Relaxed structures: I-42d ZnCN2(110) on F-43m ZnSe(110)

2 cells of ZnCN2(110) on 3 of ZnSe(110), with [001] along [001]; the film is strained by +3.6% and −2.6% in the plane and −1.5% along its normal. The learned potential PET-MAD placed the film on the substrate, for up to three pairs of terminations. DFT then relaxed up to 6 Å on each side of the interface, with the rest of the substrate held and the rest of the film rigid, and the same atoms of each slab alone.

The interface (24 C, 48 N, 30 Se and 54 Zn atoms), relaxed in r2SCAN+rVV10:
156
Lattice="0 5.6447 0 -11.9743 0 0 0 0 50.4" pbc="T T F"
Se -7.986 4.357 6.914
Se -3.995 4.357 6.914
Se -0.003 4.357 6.914
Zn -9.983 3.236 7.547
Zn -5.992 3.236 7.547
Zn -2 3.236 7.547
Zn -7.982 5.633 8.983
Zn -3.991 5.633 8.983
Zn 0.001 5.633 8.983
Se -9.979 1.408 9.084
Se -5.988 1.408 9.084
Se -1.996 1.408 9.084
Se -7.982 4.252 11.039
Se -3.991 4.252 11.039
Se 0 4.252 11.039
Zn -9.977 2.833 11.083
Zn -5.986 2.833 11.083
Zn -1.994 2.833 11.083
Zn -7.983 0 13.052
Zn -3.991 0 13.052
Zn 0 0 13.052
Se -9.979 1.411 13.052
Se -5.987 1.411 13.052
Se -1.996 1.411 13.052
Zn -9.979 2.822 15.048
Zn -5.987 2.822 15.048
Zn -1.996 2.822 15.048
Se -7.983 4.234 15.048
Se -3.991 4.234 15.048
Se 0 4.234 15.048
Zn -7.983 0 17.044
Zn -3.991 0 17.044
Zn 0 0 17.044
Se -9.979 1.411 17.044
Se -5.987 1.411 17.044
Se -1.996 1.411 17.044
Zn -9.979 2.822 19.039
Zn -5.987 2.822 19.039
Zn -1.996 2.822 19.039
Se -7.983 4.234 19.039
Se -3.991 4.234 19.039
Se 0 4.234 19.039
Zn -0.01 0.031 20.983
Se -9.96 1.401 21.004
Se -2.024 1.406 21.014
Zn -7.947 5.64 21.029
Se -5.984 1.45 21.101
Zn -4.021 5.631 21.062
Se -0.044 4.209 22.928
Zn -2.072 2.789 23.026
Zn -9.992 2.854 22.97
Se -7.955 4.217 23.044
Se -4.004 4.258 23.11
Zn -5.934 2.791 23.195
Zn -0.031 0.416 24.404
Zn -8.08 0.386 24.609
Se -10.06 1.598 25.01
Se -1.966 1.571 25.08
Zn -3.787 5.618 25.134
Se -5.944 1.33 25.204
N -3.433 4.854 27.01
C -3.589 3.696 27.398
Zn -5.84 2.141 27.577
N -8.791 1.689 27.784
N -3.828 2.555 27.778
C -9.273 0.609 27.874
N -6.728 3.882 27.946
N -9.78 5.1 27.906
Zn -2.898 0.812 28.103
N -0.838 0.962 28.158
Zn -11.661 5.051 28.239
Zn -8.701 3.526 28.278
C -6.357 4.999 28.286
C -0.516 2.123 28.399
N -6.051 0.478 28.675
N -0.293 3.277 28.727
N -3.11 0.524 30.148
N -8.99 3.341 30.328
C -2.84 5.039 30.534
Zn -6.426 0.761 30.64
C -8.74 2.198 30.673
Zn -0.537 3.569 30.752
N -8.413 1.043 30.93
N -2.506 3.906 30.877
N -11.461 5.282 30.892
N -5.483 2.478 30.974
Zn -3.499 2.197 31.156
Zn -9.427 5.032 31.184
C -11.803 0.757 31.271
C -5.801 3.613 31.302
N -0.102 1.875 31.686
N -6.048 4.753 31.684
N -3.3 1.936 33.169
N -9.287 4.758 33.169
C -3.505 0.791 33.55
C -9.492 3.613 33.55
Zn -11.796 2.175 33.681
Zn -5.809 4.997 33.681
N -9.774 2.472 33.886
N -3.787 5.295 33.886
N -6.781 1.06 33.987
N -0.794 3.883 33.987
Zn -8.803 0.764 34.191
Zn -2.816 3.587 34.191
C -6.5 2.203 34.324
C -0.513 5.025 34.324
N -0.303 0.524 34.704
N -6.29 3.347 34.704
N -9.105 0.482 36.199
N -3.118 3.305 36.199
C -2.762 2.195 36.59
C -8.749 5.018 36.59
Zn -0.392 0.78 36.719
Zn -6.379 3.603 36.719
N -2.372 1.083 36.935
N -8.359 3.906 36.935
N -11.354 2.495 36.994
N -5.366 5.317 36.994
Zn -9.372 2.19 37.209
Zn -3.385 5.013 37.209
C -5.755 0.784 37.337
C -11.743 3.607 37.337
N -6.11 1.894 37.728
N -0.123 4.716 37.728
N -9.177 1.898 39.212
N -3.189 4.721 39.212
C -9.459 0.777 39.599
C -3.472 3.6 39.599
Zn -5.827 2.194 39.705
Zn -11.814 5.017 39.705
N -3.815 2.472 39.946
N -9.802 5.294 39.946
N -0.802 1.074 40
N -6.789 3.896 40
Zn -2.776 0.771 40.139
Zn -8.763 3.593 40.139
C -0.484 2.216 40.317
C -6.471 5.038 40.317
N -6.22 0.53 40.677
N -0.233 3.352 40.677
N -3.078 0.527 42.137
N -9.065 3.349 42.137
C -8.849 2.214 42.525
C -2.862 5.036 42.525
Zn -6.517 0.777 42.741
Zn -3.633 2.285 42.719
Zn -0.53 3.6 42.741
Zn -9.62 5.107 42.719
N -8.541 1.069 42.825
N -2.554 3.891 42.825
N -5.502 2.396 43.112
N -11.489 5.219 43.112
C -11.875 0.754 43.299
C -5.888 3.577 43.299
N -0.23 1.879 43.503
N -6.217 4.702 43.503

The strained slab of I-42d ZnCN2(110) alone (24 C, 48 N and 24 Zn atoms), relaxed in r2SCAN+rVV10:
96
Lattice="0 5.6447 0 -11.9743 0 0 0 0 30.24" pbc="T T F"
N -9.065 1.866 7.047
N -3.078 4.689 7.046
C -9.386 0.745 7.279
C -3.399 3.568 7.28
N -3.787 2.387 7.487
N -9.775 5.208 7.484
N -0.758 1.043 7.739
N -6.745 3.866 7.74
Zn -2.781 0.761 7.811
Zn -8.768 3.583 7.811
Zn -5.66 2.269 7.854
Zn -11.648 5.091 7.853
C -0.442 2.19 8.036
C -6.429 5.013 8.037
N -6.206 0.506 8.417
N -0.219 3.328 8.416
N -3.062 0.521 9.898
N -9.049 3.344 9.898
C -8.805 2.208 10.269
C -2.818 5.031 10.269
Zn -6.517 0.751 10.414
Zn -0.53 3.573 10.413
N -8.485 1.062 10.582
N -5.492 2.468 10.583
N -2.498 3.884 10.582
N -11.479 5.29 10.583
Zn -3.479 2.193 10.831
Zn -9.466 5.015 10.831
C -11.809 0.769 10.955
C -5.822 3.592 10.955
N -0.096 1.892 11.365
N -6.083 4.714 11.365
N -3.304 1.92 12.839
N -9.292 4.743 12.839
C -3.509 0.776 13.221
C -9.496 3.598 13.221
Zn -11.801 2.159 13.351
Zn -5.814 4.981 13.351
N -9.779 2.457 13.556
N -3.792 5.279 13.556
N -6.786 1.045 13.657
N -0.799 3.867 13.657
Zn -8.807 0.749 13.861
Zn -2.82 3.571 13.861
C -6.505 2.187 13.993
C -0.517 5.01 13.993
N -0.307 0.509 14.374
N -6.295 3.331 14.374
N -9.11 0.467 15.869
N -3.123 3.289 15.869
C -2.767 2.18 16.26
C -8.754 5.002 16.26
Zn -0.397 0.765 16.389
Zn -6.384 3.587 16.389
N -2.377 1.068 16.605
N -8.364 3.89 16.605
N -11.358 2.479 16.664
N -5.371 5.302 16.664
Zn -9.376 2.175 16.879
Zn -3.389 4.997 16.879
C -5.76 0.769 17.007
C -11.747 3.591 17.007
N -6.115 1.879 17.398
N -0.128 4.701 17.398
N -9.181 1.883 18.882
N -3.194 4.705 18.882
C -9.464 0.762 19.269
C -3.477 3.584 19.269
Zn -5.832 2.179 19.375
Zn -11.819 5.001 19.375
N -3.819 2.457 19.616
N -9.806 5.279 19.616
N -0.807 1.058 19.67
N -6.794 3.881 19.67
Zn -2.78 0.755 19.809
Zn -8.767 3.578 19.809
C -0.488 2.2 19.987
C -6.476 5.023 19.987
N -6.225 0.514 20.348
N -0.237 3.337 20.348
N -3.082 0.511 21.807
N -9.069 3.333 21.807
C -8.854 2.199 22.195
C -2.867 5.021 22.195
Zn -6.521 0.762 22.411
Zn -3.638 2.27 22.389
Zn -0.534 3.584 22.411
Zn -9.625 5.092 22.389
N -8.546 1.053 22.495
N -2.559 3.875 22.495
N -5.506 2.381 22.782
N -11.493 5.203 22.782
C -11.88 0.739 22.969
C -5.893 3.561 22.969
N -0.234 1.864 23.173
N -6.221 4.686 23.173
